Relaxed point defects in ZnMgLiGaTe4 (I-4)

Each is one defect in a periodic cell, named by the atoms that it adds and removes. Nearby atoms may have rearranged, and its site needn't be the most stable one. Unless it was free, the lattice is the bulk crystal's, which may come from another functional.

Ga in place of one Te atom (Ga7Li6Mg6Te23Zn6, charge -1), relaxed in r2SCAN:
48
Lattice="3.1497 -9.4491 -6.1391 3.1497 9.4491 -6.1391 9.4491 -3.1497 6.1391" pbc="T T T"
Zn 6.354 -0.017 -12.192
Mg 6.343 -3.091 -9.205
Ga 8.288 2.137 -7.93
Te 7.962 -4.73 -7.579
Te 10.96 -1.483 -7.639
Te 4.706 -1.4 -7.636
Te 4.649 4.783 -7.552
Zn 9.517 -3.09 -6.158
Li 6.566 0.278 -6.181
Li 6.301 -6.338 -6.148
Zn 3.142 3.129 -6.12
Li 6.348 6.321 -6.046
Zn 9.016 2.565 -5.69
Te 7.908 -8.085 -4.827
Te 4.656 -4.587 -4.849
Te 11.057 -4.604 -4.607
Te 7.852 -1.681 -4.637
Te 14.149 -1.629 -4.637
Te 4.808 1.7 -4.618
Te 4.834 8.034 -4.556
Te 11.153 1.617 -4.493
Te 7.873 4.648 -4.495
Mg 9.365 -6.372 -3.224
Ga 6.221 -3.254 -3.212
Mg 3.157 -6.203 -3.078
Ga 12.621 -3.102 -3.079
Mg 3.156 -0.016 -3.114
Mg 9.5 -0.071 -3.018
Ga 6.283 3.213 -3.002
Ga 12.627 3.15 -2.963
Mg 9.486 6.345 -2.975
Ga 6.292 -9.17 -2.945
Te 7.302 -5.171 -1.703
Te 11.11 -7.876 -1.606
Te 4.836 -1.684 -1.593
Te 1.467 1.591 -1.531
Te 7.816 1.614 -1.535
Te 11.093 -1.719 -1.415
Te 11.154 4.708 -1.433
Li 9.19 -3.467 -0.157
Zn 12.56 -6.186 -0.126
Zn 6.368 -0.085 -0.124
Li 9.478 -9.412 -0.017
Li 9.452 3.153 0.029
Te 7.941 -1.551 1.444
Te 10.929 -4.829 1.486
Te 11.009 1.477 1.528
Ga 9.446 -0.032 3.03

Ga in place of one Te atom (Ga7Li6Mg6Te23Zn6, charge -3), relaxed in r2SCAN:
48
Lattice="3.1497 -9.4491 -6.1391 3.1497 9.4491 -6.1391 9.4491 -3.1497 6.1391" pbc="T T T"
Zn 6.318 -0.068 -12.189
Mg 6.274 -3.079 -9.231
Ga 9.436 0.121 -9.027
Mg 6.388 2.754 -8.845
Te 11.212 -1.609 -7.854
Te 7.942 -4.686 -7.635
Te 4.439 -1.636 -7.634
Te 4.706 4.668 -7.504
Ga 8.161 1.351 -7.355
Li 5.811 0.414 -6.573
Zn 9.472 -2.852 -6.394
Zn 9.526 2.934 -6.226
Li 6.254 -6.261 -6.055
Li 12.618 -0.094 -6.098
Zn 3.153 -3.402 -5.956
Te 7.984 -0.811 -5.545
Te 7.869 -7.963 -4.652
Te 10.798 -4.502 -4.673
Te 11.236 1.691 -4.565
Te 7.903 4.53 -4.648
Te 4.819 7.934 -4.614
Te 14.123 -1.766 -4.547
Te 4.592 1.737 -4.549
Te 4.649 -4.858 -4.404
Ga 6.692 -3.007 -3.396
Mg 9.396 0.079 -3.297
Ga 12.465 -3.213 -3.098
Ga 6.27 3.213 -3.084
Mg 9.334 -6.278 -2.991
Mg 3.178 -0.051 -2.901
Ga 12.732 3.052 -2.947
Te 11.014 -1.577 -1.578
Te 7.736 1.596 -1.574
Te 11.07 -7.945 -1.502
Te 4.877 -1.658 -1.507
Te 1.429 1.611 -1.459
Te 11.181 4.618 -1.461
Te 7.811 -4.731 -1.355
Li 9.549 -3.262 0.032
Li 3.247 -3.148 0.05
Zn 6.227 -0.01 -0.032
Zn 12.467 0.048 0.009
Li 9.284 3.238 0.004
Te 7.988 -1.483 1.415
Te 10.875 1.536 1.523
Te 11.082 -4.883 1.621
Mg 6.467 -3.291 2.943
Ga 9.399 -0.024 3.091

Ga in place of one Te atom (Ga7Li6Mg6Te23Zn6, charge +2, atomic moments summing to 0.5 μB), loosely relaxed in r2SCAN:
48
Lattice="3.1497 -9.4491 -6.1391 3.1497 9.4491 -6.1391 9.4491 -3.1497 6.1391" pbc="T T T"
Mg 6.275 -3.205 -9.218
Ga 9.469 -0.137 -9.132
Te 4.638 -1.524 -7.677
Te 7.942 -4.784 -7.612
Te 4.606 4.767 -7.558
Te 10.909 -1.553 -7.488
Li 6.297 -6.346 -6.168
Zn 9.431 -3.241 -6.092
Li 12.635 -0.007 -6.109
Li 6.288 6.323 -6.124
Li 6.243 -0.126 -6.025
Zn 9.715 3.49 -5.542
Te 4.733 -4.561 -4.77
Te 4.799 1.672 -4.653
Te 7.825 -8.036 -4.645
Te 11.08 -4.654 -4.615
Te 7.873 -1.725 -4.572
Te 14.148 -1.708 -4.616
Te 4.746 7.957 -4.597
Te 11.103 1.614 -4.534
Te 7.745 4.694 -4.518
Mg 2.924 -6.045 -3.28
Mg 9.548 -6.418 -3.134
Ga 6.184 -3.106 -3.119
Ga 12.578 -3.147 -3.056
Mg 3.122 0.005 -3.127
Mg 9.434 -0.032 -2.964
Ga 6.25 3.11 -2.99
Ga 12.621 3.17 -2.993
Mg 9.428 6.34 -2.953
Ga 5.659 -7.058 -2.751
Te 7.497 -5.006 -1.666
Te 11.129 -7.982 -1.507
Te 11.099 -1.683 -1.455
Te 4.773 -1.621 -1.514
Te 1.474 1.583 -1.514
Te 7.775 1.63 -1.453
Te 11.127 4.685 -1.464
Zn 12.513 -6.224 -0.122
Li 9.332 -3.258 -0.06
Zn 6.35 -0.078 -0.08
Zn 12.564 -0.056 0.027
Zn 0.03 -0.013 0.004
Li 9.48 3.139 0.035
Te 10.932 -4.848 1.481
Te 7.861 -1.528 1.509
Te 10.965 1.42 1.502
Ga 9.451 -0.059 3.052

Ga in place of one Te atom (Ga7Li6Mg6Te23Zn6, charge -2, atomic moments summing to 0.5 μB), relaxed in r2SCAN:
48
Lattice="3.1497 -9.4491 -6.1391 3.1497 9.4491 -6.1391 9.4491 -3.1497 6.1391" pbc="T T T"
Zn 6.325 -0.06 -12.195
Mg 6.28 -3.104 -9.235
Ga 9.438 0.01 -9.069
Mg 6.443 2.821 -8.843
Te 11.226 -1.627 -7.841
Te 7.955 -4.676 -7.608
Te 4.48 -1.618 -7.641
Te 4.701 4.668 -7.53
Ga 8.216 1.28 -7.37
Li 5.839 0.371 -6.466
Zn 9.514 -2.884 -6.358
Li 6.272 -6.266 -6.068
Li 12.641 -0.095 -6.099
Zn 9.43 2.968 -6.107
Zn 3.126 -3.336 -6.022
Te 8.04 -0.871 -5.408
Te 7.833 -8.007 -4.655
Te 10.842 -4.503 -4.647
Te 11.239 1.712 -4.58
Te 7.872 4.561 -4.618
Te 4.822 7.901 -4.643
Te 4.644 -4.794 -4.478
Te 14.179 -1.74 -4.523
Te 4.605 1.758 -4.54
Ga 6.512 -2.997 -3.374
Mg 9.456 0.117 -3.208
Ga 12.504 -3.184 -3.087
Mg 9.333 -6.304 -3.043
Ga 12.745 3.084 -2.969
Ga 6.262 3.209 -3.044
Mg 3.145 -0.02 -2.935
Te 11.029 -1.595 -1.551
Te 11.063 -7.937 -1.523
Te 7.661 -4.773 -1.492
Te 4.863 -1.632 -1.531
Te 1.426 1.627 -1.457
Te 7.74 1.616 -1.538
Te 11.197 4.616 -1.458
Li 9.46 -3.312 -0.058
Li 3.244 -3.167 0.005
Zn 6.251 -0.015 -0.019
Zn 12.47 0.048 0.013
Li 9.305 3.246 0.02
Te 7.992 -1.495 1.4
Te 10.88 1.534 1.519
Te 11.052 -4.847 1.576
Mg 6.495 -3.288 2.951
Ga 9.402 -0.023 3.078

Zn in place of one Li atom (Ga12Li11Mg12Te48Zn13, charge +1), relaxed in r2SCAN:
96
Lattice="-9.4491 -9.4491 -6.1391 9.4491 -9.4491 -6.1391 6.2994 -6.2994 12.2781" pbc="T T T"
Mg -0.035 -15.729 -9.217
Te 1.639 -17.396 -7.617
Te 4.584 -14.169 -7.639
Te -1.68 -14.121 -7.638
Zn 3.148 -15.757 -6.087
Li -0.003 -12.587 -6.133
Li 6.283 -12.616 -6.149
Zn -3.164 -9.453 -6.125
Te -1.509 -17.266 -4.656
Te -7.842 -10.934 -4.653
Te 7.839 -7.972 -4.65
Te 4.783 -17.222 -4.629
Te 1.531 -14.272 -4.631
Te 7.829 -14.27 -4.628
Te -1.539 -10.917 -4.629
Te 4.789 -10.909 -4.628
Te -4.797 -7.986 -4.613
Te 1.53 -7.98 -4.633
Mg 3.171 -18.873 -3.061
Ga 0.046 -15.757 -3.055
Ga 6.315 -15.745 -3.057
Mg -3.135 -12.616 -3.08
Mg 3.155 -12.579 -3.062
Mg 9.482 -12.625 -3.081
Ga -6.303 -9.504 -3.08
Ga -0.006 -9.449 -3.064
Ga 6.298 -9.403 -3.08
Mg -3.155 -6.308 -3.062
Mg 3.132 -6.291 -3.074
Te 4.822 -20.516 -1.513
Te 1.485 -17.292 -1.488
Te 7.771 -17.293 -1.499
Te -1.47 -14.25 -1.518
Te 4.854 -14.182 -1.508
Te -4.819 -10.99 -1.505
Te 1.46 -10.991 -1.503
Te 7.81 -10.959 -1.48
Te -1.473 -7.913 -1.5
Te 4.816 -7.922 -1.5
Te 1.462 -4.684 -1.502
Li 3.14 -22.035 -0.007
Zn 6.293 -18.904 0.001
Li 9.449 -15.762 0.002
Li 3.173 -15.733 0.002
Zn 0 -12.619 -0.004
Zn 6.295 -12.593 0.043
Li -3.141 -9.451 -0.002
Li 3.13 -9.456 0
Zn 9.45 -9.455 0.005
Zn -0.005 -6.295 0
Zn 6.303 -6.306 -0.049
Li 3.164 -3.178 0.001
Te 1.611 -20.367 1.509
Te 7.909 -20.383 1.51
Te 4.684 -17.433 1.509
Te 10.975 -17.438 1.507
Te 1.612 -14.082 1.504
Te 7.907 -14.08 1.504
Te -4.716 -14.047 1.501
Te -1.62 -11.143 1.488
Te 4.661 -11.132 1.505
Te 10.956 -11.096 1.483
Te 1.605 -7.773 1.502
Te 4.712 -4.868 1.505
Ga 3.134 -18.886 3.071
Ga 9.437 -18.903 3.074
Mg -0.008 -15.756 3.068
Mg 6.283 -15.759 3.092
Mg 12.588 -15.753 3.062
Ga -3.153 -12.597 3.061
Ga 3.129 -12.613 3.08
Ga 9.395 -12.602 3.082
Mg -0.007 -9.461 3.063
Mg 6.272 -9.487 3.078
Ga 3.155 -6.327 3.059
Te 1.668 -17.364 4.645
Te 7.987 -17.361 4.649
Te -1.686 -14.132 4.628
Te 4.605 -14.133 4.648
Te 10.917 -14.11 4.616
Te 1.671 -11.065 4.636
Te 7.967 -11.056 4.649
Te 4.626 -7.843 4.633
Te 1.683 -4.786 4.632
Zn 9.453 -15.734 6.143
Li -0.008 -12.604 6.137
Zn 3.145 -9.455 6.14
Li 6.281 -6.295 6.146
Zn 3.149 -3.155 6.094
Li 6.284 -12.604 6.151
Zn 9.442 -9.443 6.157
Te 4.752 -10.924 7.65
Te 7.817 -7.978 7.641
Ga 6.288 -9.454 9.209
Te 4.811 -7.92 10.772
Zn 6.293 -6.303 12.25

Ga in place of one Zn atom (Ga13Li12Mg12Te48Zn11, charge +1), relaxed in r2SCAN:
96
Lattice="-9.4491 -9.4491 -6.1391 9.4491 -9.4491 -6.1391 6.2994 -6.2994 12.2781" pbc="T T T"
Mg 0.034 -15.716 -9.199
Te -1.686 -14.155 -7.655
Te 1.67 -17.352 -7.642
Te 4.629 -14.124 -7.647
Zn 3.153 -15.733 -6.13
Li -0.014 -12.607 -6.147
Li 6.304 -12.611 -6.12
Zn -3.136 -9.458 -6.141
Zn 3.129 -9.454 -6.142
Te 4.758 -10.929 -4.65
Te -4.763 -7.97 -4.656
Te -1.538 -17.22 -4.634
Te 4.765 -17.223 -4.642
Te 1.521 -14.275 -4.638
Te 7.835 -14.288 -4.64
Te -7.84 -10.908 -4.632
Te -1.532 -10.926 -4.635
Te 1.525 -7.985 -4.635
Te 7.836 -7.997 -4.637
Mg 3.134 -18.891 -3.08
Ga 6.292 -15.757 -3.065
Ga -0.01 -15.748 -3.07
Mg -3.147 -12.604 -3.083
Mg 3.135 -12.609 -3.059
Mg 9.411 -12.633 -3.053
Ga -0.003 -9.458 -3.068
Ga -6.272 -9.387 -3.052
Mg -3.141 -6.298 -3.063
Mg 3.15 -6.315 -3.087
Ga 6.268 -9.512 -3.046
Te 4.82 -20.51 -1.493
Te 1.463 -17.281 -1.504
Te 7.77 -17.285 -1.502
Te -1.483 -14.215 -1.506
Te 4.821 -14.222 -1.503
Te -4.849 -10.992 -1.528
Te 1.465 -10.985 -1.496
Te 7.776 -10.997 -1.496
Te -1.474 -7.922 -1.504
Te 4.845 -7.911 -1.52
Te 1.479 -4.696 -1.496
Zn 6.297 -18.887 0.005
Li 9.457 -15.75 -0.008
Li 3.136 -15.748 0.004
Zn -0.004 -12.612 -0.004
Zn 6.284 -12.614 0.009
Zn 12.579 -12.591 -0.008
Li -3.157 -9.461 -0.008
Li 3.156 -9.451 -0.011
Li 9.442 -9.444 0.002
Zn 0 -6.316 -0.002
Zn 6.301 -6.302 0.007
Li 3.161 -3.163 -0.022
Ga -0.005 -0.008 -0.004
Te 1.624 -20.382 1.505
Te 7.919 -20.365 1.498
Te 4.674 -17.427 1.5
Te 10.993 -17.43 1.508
Te -4.69 -14.077 1.487
Te 1.601 -14.071 1.52
Te 7.913 -14.08 1.494
Te -1.619 -11.147 1.51
Te 4.674 -11.134 1.501
Te 10.97 -11.131 1.5
Te 1.621 -7.777 1.493
Te 4.672 -4.83 1.502
Mg 0.035 -15.797 3.05
Mg 12.564 -15.712 3.043
Ga -3.21 -12.571 3.04
Ga 3.159 -18.907 3.062
Ga 9.449 -18.889 3.074
Mg 6.295 -15.753 3.067
Ga 3.151 -12.607 3.073
Ga 9.431 -12.602 3.062
Mg 6.295 -9.455 3.062
Mg -0.003 -9.445 3.066
Ga 3.15 -6.314 3.061
Te 1.686 -17.374 4.639
Te 7.968 -17.373 4.636
Te -1.699 -14.151 4.623
Te 4.62 -14.136 4.64
Te 10.908 -14.143 4.633
Te 1.668 -11.073 4.627
Te 7.973 -11.067 4.634
Te 4.619 -7.84 4.631
Te 1.685 -4.759 4.617
Li -0.002 -12.589 6.147
Li 6.297 -12.599 6.14
Li 12.58 -12.601 6.109
Zn 9.461 -9.465 6.127
Zn 3.144 -9.449 6.126
Li 6.297 -6.306 6.127
Te 4.764 -10.903 7.65
Te 7.842 -7.978 7.631
Ga 6.361 -9.483 9.179
Te 4.841 -7.908 10.757

Mg in place of one Li atom (Ga12Li11Mg13Te48Zn12, charge +1), relaxed in r2SCAN:
96
Lattice="-9.4491 -9.4491 -6.1391 9.4491 -9.4491 -6.1391 6.2994 -6.2994 12.2781" pbc="T T T"
Mg -0.028 -15.71 -9.247
Te 1.707 -17.335 -7.679
Te -1.675 -14.129 -7.643
Te 4.619 -14.137 -7.647
Zn 3.179 -15.721 -6.103
Li 0.001 -12.595 -6.138
Li 6.301 -12.599 -6.148
Zn -3.149 -9.457 -6.136
Te -7.839 -10.925 -4.65
Te 7.842 -7.977 -4.651
Te -1.563 -17.197 -4.6
Te 4.775 -17.221 -4.637
Te 1.532 -14.281 -4.636
Te 7.83 -14.277 -4.643
Te -1.528 -10.923 -4.636
Te 4.77 -10.92 -4.64
Te -4.77 -7.975 -4.637
Te 1.529 -7.98 -4.638
Ga 6.318 -15.75 -3.065
Mg -3.133 -12.607 -3.083
Mg 3.152 -12.585 -3.057
Mg 9.483 -12.639 -3.111
Ga -6.267 -9.494 -3.111
Ga -0.003 -9.45 -3.068
Ga 6.273 -9.407 -3.109
Mg -3.144 -6.301 -3.067
Mg 3.138 -6.293 -3.081
Mg 3.197 -18.874 -3.04
Ga 0.043 -15.724 -3.028
Te 4.837 -20.522 -1.506
Te 1.484 -17.295 -1.499
Te 7.778 -17.284 -1.498
Te -1.472 -14.219 -1.499
Te 4.833 -14.214 -1.512
Te -4.823 -10.988 -1.502
Te 1.466 -10.984 -1.501
Te 7.741 -11.022 -1.543
Te -1.472 -7.916 -1.505
Te 4.826 -7.92 -1.503
Te 1.467 -4.687 -1.505
Li 3.147 -22.042 -0.009
Zn 6.303 -18.9 -0.001
Li 9.457 -15.755 0.001
Li 3.157 -15.744 0.006
Zn 0.006 -12.601 0.006
Zn 6.267 -12.627 0.041
Li 3.142 -9.451 -0.004
Mg 9.448 -9.457 -0.003
Li -3.142 -9.449 -0.004
Zn 0 -6.304 -0.007
Zn 6.277 -6.275 -0.041
Li 3.155 -3.161 -0.009
Te 1.618 -20.368 1.5
Te 7.926 -20.368 1.502
Te 4.685 -17.432 1.499
Te 10.98 -17.429 1.509
Te -4.685 -14.068 1.507
Te 1.615 -14.078 1.507
Te 7.917 -14.076 1.498
Te 11.019 -11.158 1.54
Te -1.615 -11.129 1.494
Te 4.671 -11.126 1.506
Te 1.615 -7.772 1.496
Te 4.687 -4.839 1.507
Ga 3.139 -18.888 3.065
Ga 9.447 -18.893 3.073
Mg -0.006 -15.752 3.066
Mg 6.289 -15.757 3.082
Mg 12.6 -15.754 3.062
Ga -3.139 -12.597 3.06
Ga 3.133 -12.609 3.081
Ga 9.404 -12.628 3.104
Mg 0.001 -9.451 3.065
Mg 6.256 -9.483 3.104
Ga 3.151 -6.319 3.061
Te 1.673 -17.362 4.637
Te 7.979 -17.366 4.642
Te -1.679 -14.132 4.629
Te 4.616 -14.133 4.64
Te 10.923 -14.132 4.63
Te 1.675 -11.061 4.638
Te 7.972 -11.058 4.645
Te 4.622 -7.834 4.639
Te 1.678 -4.77 4.629
Zn 9.442 -15.744 6.139
Li -0.004 -12.6 6.133
Li 6.287 -12.601 6.148
Zn 3.141 -9.446 6.141
Li 6.297 -6.299 6.14
Zn 3.179 -3.183 6.099
Zn 9.443 -9.443 6.153
Te 4.755 -10.915 7.64
Te 7.822 -7.978 7.642
Ga 6.294 -9.456 9.205
Te 4.826 -7.917 10.767
Zn 6.3 -6.301 12.25

Ga in place of one Mg atom (Ga13Li12Mg11Te48Zn12, charge +1), relaxed in r2SCAN:
96
Lattice="-9.4491 -9.4491 -6.1391 9.4491 -9.4491 -6.1391 6.2994 -6.2994 12.2781" pbc="T T T"
Te -1.53 -17.351 -10.711
Ga -0.002 -15.749 -9.206
Te 1.606 -17.274 -7.702
Te -1.606 -14.221 -7.701
Te 4.616 -14.142 -7.629
Li -0.012 -18.883 -6.139
Zn 3.121 -15.696 -6.111
Li -0.001 -12.61 -6.134
Li 6.311 -12.593 -6.13
Zn 3.155 -9.431 -6.126
Te 4.729 -17.221 -4.657
Te -7.847 -10.921 -4.65
Te -4.766 -7.968 -4.661
Te -1.521 -17.228 -4.611
Te 7.821 -14.297 -4.63
Te 1.523 -14.248 -4.609
Te -1.548 -10.93 -4.638
Te 4.821 -10.865 -4.637
Te 1.522 -7.979 -4.638
Mg 3.128 -18.892 -3.075
Ga 6.274 -15.761 -3.07
Mg -3.177 -12.573 -3.056
Mg 3.178 -12.565 -3.067
Mg 9.443 -12.617 -3.074
Ga -0.004 -9.459 -3.073
Ga -6.321 -9.425 -3.131
Mg -3.141 -6.298 -3.074
Mg 3.128 -6.298 -3.068
Ga -0.011 -15.733 -3.046
Ga 6.322 -9.43 -3.01
Te 4.812 -20.529 -1.529
Te 1.463 -17.275 -1.495
Te 7.752 -17.312 -1.498
Te -1.493 -14.2 -1.5
Te 4.83 -14.208 -1.501
Te 1.47 -10.982 -1.507
Te 7.787 -10.987 -1.488
Te -4.888 -10.926 -1.507
Te -1.475 -7.918 -1.513
Te 4.828 -7.898 -1.492
Te 1.462 -4.68 -1.498
Li 3.159 -22.041 -0.007
Zn 6.251 -18.922 -0.024
Li 9.439 -15.75 -0.019
Li 3.145 -15.741 -0.002
Zn -0.007 -12.595 -0.007
Zn 6.297 -12.601 0.023
Zn 12.581 -12.591 -0.011
Li 3.143 -9.454 0.005
Li -3.164 -9.436 -0.013
Zn -0.007 -6.304 -0.004
Zn 6.318 -6.341 0.028
Li 3.155 -3.161 -0.006
Te 1.613 -20.391 1.492
Te 10.916 -17.472 1.498
Te 4.699 -17.431 1.498
Te -4.701 -14.07 1.485
Te 1.608 -14.069 1.503
Te 7.928 -14.069 1.508
Te -1.631 -11.122 1.483
Te 4.674 -11.129 1.512
Te 10.975 -11.117 1.491
Te 1.615 -7.768 1.496
Te 4.707 -4.826 1.489
Te 7.827 -20.444 1.569
Ga 3.165 -18.924 3.014
Mg 12.572 -15.762 3.044
Ga -3.154 -12.605 3.039
Ga 9.425 -18.91 3.129
Mg 0.026 -15.774 3.064
Mg 6.304 -15.733 3.077
Ga 3.13 -12.6 3.072
Ga 9.451 -12.587 3.074
Mg -0.007 -9.451 3.056
Mg 6.292 -9.461 3.082
Ga 3.16 -6.309 3.055
Te 1.724 -17.419 4.634
Te -1.661 -14.128 4.607
Te 4.613 -14.126 4.635
Te 10.928 -14.138 4.631
Te 1.661 -11.059 4.641
Te 7.978 -11.07 4.647
Te 4.613 -7.837 4.639
Te 1.688 -4.769 4.618
Te 7.965 -17.361 4.666
Zn 3.161 -15.756 6.123
Zn -3.106 -15.727 6.113
Li -0.017 -12.604 6.134
Li 6.286 -12.59 6.148
Zn 3.138 -9.448 6.138
Zn 9.441 -9.446 6.137
Li 6.293 -6.303 6.138
Te 7.836 -7.976 7.646
Te 4.759 -10.896 7.656
Ga 6.3 -9.429 9.221
Te 4.819 -7.879 10.789

Li in place of one Mg atom (Ga12Li13Mg11Te48Zn12, charge -1), relaxed in r2SCAN:
96
Lattice="-9.4491 -9.4491 -6.1391 9.4491 -9.4491 -6.1391 6.2994 -6.2994 12.2781" pbc="T T T"
Li -0.001 -15.747 -9.204
Te 1.648 -17.353 -7.668
Te -1.65 -14.151 -7.668
Te 4.618 -14.135 -7.646
Li 0.012 -18.893 -6.163
Zn 3.13 -15.798 -6.182
Zn -3.121 -15.713 -6.181
Li -0.008 -12.618 -6.16
Li -6.3 -12.596 -6.135
Li 6.29 -12.603 -6.147
Zn -3.157 -9.454 -6.132
Zn 3.149 -9.462 -6.147
Zn 9.41 -9.432 -6.095
Te -1.538 -17.221 -4.645
Te 4.767 -17.223 -4.633
Te 1.547 -14.289 -4.645
Te 7.831 -14.274 -4.635
Te -7.828 -10.92 -4.632
Te -1.523 -10.926 -4.637
Te 4.751 -10.935 -4.633
Te -4.768 -7.991 -4.635
Te 1.536 -7.981 -4.635
Te 7.851 -7.955 -4.608
Mg 3.159 -18.909 -3.064
Ga 0.009 -15.757 -3.091
Ga 6.304 -15.762 -3.071
Mg -3.147 -12.605 -3.078
Mg 3.147 -12.615 -3.087
Mg 9.45 -12.587 -3.073
Ga 0 -9.455 -3.074
Ga 6.32 -9.428 -3.117
Mg -3.17 -6.3 -3.073
Mg 3.169 -6.305 -3.073
Ga -6.328 -9.429 -3.028
Te 4.831 -20.508 -1.492
Te 1.472 -17.286 -1.506
Te 7.77 -17.283 -1.497
Te -1.463 -14.221 -1.513
Te 4.826 -14.22 -1.512
Te -4.813 -11 -1.511
Te 1.474 -10.995 -1.51
Te 7.761 -10.987 -1.513
Te -1.472 -7.914 -1.508
Te 4.838 -7.921 -1.508
Te 1.478 -4.692 -1.51
Zn 0.01 -18.904 0.006
Zn 6.337 -18.919 0.044
Li 3.154 -15.755 0.004
Li -3.145 -15.75 0
Li 9.451 -15.747 0.002
Zn -6.291 -12.597 0.005
Zn 0.004 -12.608 0.002
Zn 6.299 -12.596 -0.015
Li -3.147 -9.458 0.002
Li 3.156 -9.448 -0.014
Zn -0.002 -6.298 0
Te 1.623 -20.362 1.509
Te 7.899 -20.395 1.528
Te 4.677 -17.43 1.507
Te 10.995 -17.415 1.512
Te -4.678 -14.071 1.514
Te 1.618 -14.075 1.511
Te 7.905 -14.069 1.505
Te -1.61 -11.138 1.512
Te 4.683 -11.13 1.501
Te 10.98 -11.131 1.505
Te 1.62 -7.772 1.503
Te 4.687 -4.837 1.499
Ga 9.425 -18.93 3.029
Ga 3.179 -18.922 3.115
Mg 6.297 -15.765 3.069
Mg 12.605 -15.752 3.078
Mg -0.006 -15.745 3.087
Ga -3.148 -12.603 3.097
Ga 3.153 -12.599 3.073
Ga 9.453 -12.606 3.067
Mg -0.001 -9.446 3.076
Mg 6.313 -9.446 3.053
Ga 3.159 -6.293 3.066
Te 1.667 -17.355 4.63
Te 7.985 -17.366 4.627
Te -1.681 -14.148 4.647
Te 4.622 -14.139 4.635
Te 10.92 -14.135 4.635
Te 1.68 -11.068 4.635
Te 7.981 -11.062 4.63
Te 4.628 -7.843 4.628
Te 1.681 -4.763 4.635
Li 6.302 -12.6 6.135
Zn 3.146 -9.447 6.142
Li -0.017 -12.583 6.159
Li 12.613 -12.622 6.159
Te 4.767 -10.922 7.642
Te 7.837 -7.981 7.647
Ga 6.295 -9.448 9.215
Te 4.834 -7.919 10.777

Zn in place of one Ga atom (Ga11Li12Mg12Te48Zn13, charge -1), relaxed in r2SCAN:
96
Lattice="-9.4491 -9.4491 -6.1391 9.4491 -9.4491 -6.1391 6.2994 -6.2994 12.2781" pbc="T T T"
Mg -0.001 -15.747 -9.185
Te 4.638 -14.135 -7.658
Te 1.689 -17.348 -7.624
Te -1.689 -14.145 -7.621
Zn 3.147 -22.036 -6.134
Zn 3.134 -15.69 -6.102
Li -6.292 -12.6 -6.137
Li 0.028 -12.612 -6.136
Li 6.302 -12.595 -6.144
Zn -3.146 -9.46 -6.131
Zn -9.445 -9.446 -6.134
Zn 3.151 -9.449 -6.136
Te -1.53 -17.238 -4.637
Te 4.761 -17.217 -4.637
Te 1.53 -14.264 -4.637
Te 7.829 -14.28 -4.633
Te -7.827 -10.914 -4.632
Te -1.532 -10.931 -4.636
Te 4.763 -10.923 -4.636
Te -4.765 -7.981 -4.637
Te 1.524 -7.979 -4.643
Te 7.838 -7.978 -4.627
Zn 0.004 -15.755 -3.065
Ga 6.282 -15.752 -3.068
Mg 3.119 -12.622 -3.103
Mg 9.453 -12.602 -3.076
Ga 0.002 -9.463 -3.072
Ga 6.289 -9.453 -3.071
Ga -6.305 -9.435 -3.051
Mg -3.141 -6.295 -3.083
Mg 3.148 -6.309 -3.073
Mg 3.127 -18.87 -3.037
Mg -3.126 -12.628 -3.039
Te 4.826 -20.511 -1.5
Te 1.49 -17.283 -1.497
Te 7.769 -17.275 -1.497
Te -1.485 -14.216 -1.502
Te 4.818 -14.213 -1.505
Te -4.829 -10.983 -1.508
Te 1.467 -10.987 -1.504
Te 7.767 -10.994 -1.52
Te -1.469 -7.913 -1.511
Te 4.814 -7.923 -1.511
Te 1.471 -4.687 -1.503
Zn 0.057 -18.882 -0.03
Zn 6.297 -18.898 0.003
Li 3.144 -15.779 -0.003
Li -3.142 -15.719 -0.009
Li 9.451 -15.739 -0.001
Zn -0.059 -12.611 -0.037
Zn 6.29 -12.599 -0.01
Li 3.143 -9.457 -0.004
Li -3.154 -9.443 0.002
Li 9.418 -9.439 0.001
Zn 6.317 -6.36 0.032
Zn -0.004 -6.3 0.001
Te 1.614 -20.382 1.52
Te 7.915 -20.373 1.51
Te 4.692 -17.434 1.521
Te 10.987 -17.424 1.5
Te -4.689 -14.063 1.513
Te 1.607 -14.058 1.481
Te 7.913 -14.06 1.502
Te -1.616 -11.113 1.518
Te 4.682 -11.132 1.506
Te 10.982 -11.116 1.501
Te 1.618 -7.766 1.506
Te 4.691 -4.832 1.496
Mg 0.005 -15.748 3.044
Mg 6.329 -9.432 3.033
Ga 3.157 -18.919 3.08
Ga 9.457 -18.9 3.069
Mg 6.303 -15.743 3.069
Mg 12.599 -15.744 3.073
Ga -3.152 -12.588 3.073
Ga 3.139 -12.607 3.053
Ga 9.446 -12.581 3.067
Mg -0.003 -9.44 3.074
Ga 3.168 -6.296 3.066
Te 1.678 -17.361 4.627
Te 7.985 -17.356 4.625
Te -1.675 -14.138 4.628
Te 4.611 -14.133 4.633
Te 10.915 -14.131 4.632
Te 1.681 -11.062 4.632
Te 7.984 -11.059 4.639
Te 4.63 -7.839 4.631
Te 1.688 -4.764 4.632
Li 0.001 -12.599 6.135
Li 6.301 -12.595 6.123
Li 12.598 -12.6 6.144
Zn 3.155 -9.445 6.129
Te 4.776 -10.912 7.635
Te 7.844 -7.987 7.623
Ga 6.318 -9.44 9.198
Te 4.838 -7.913 10.771
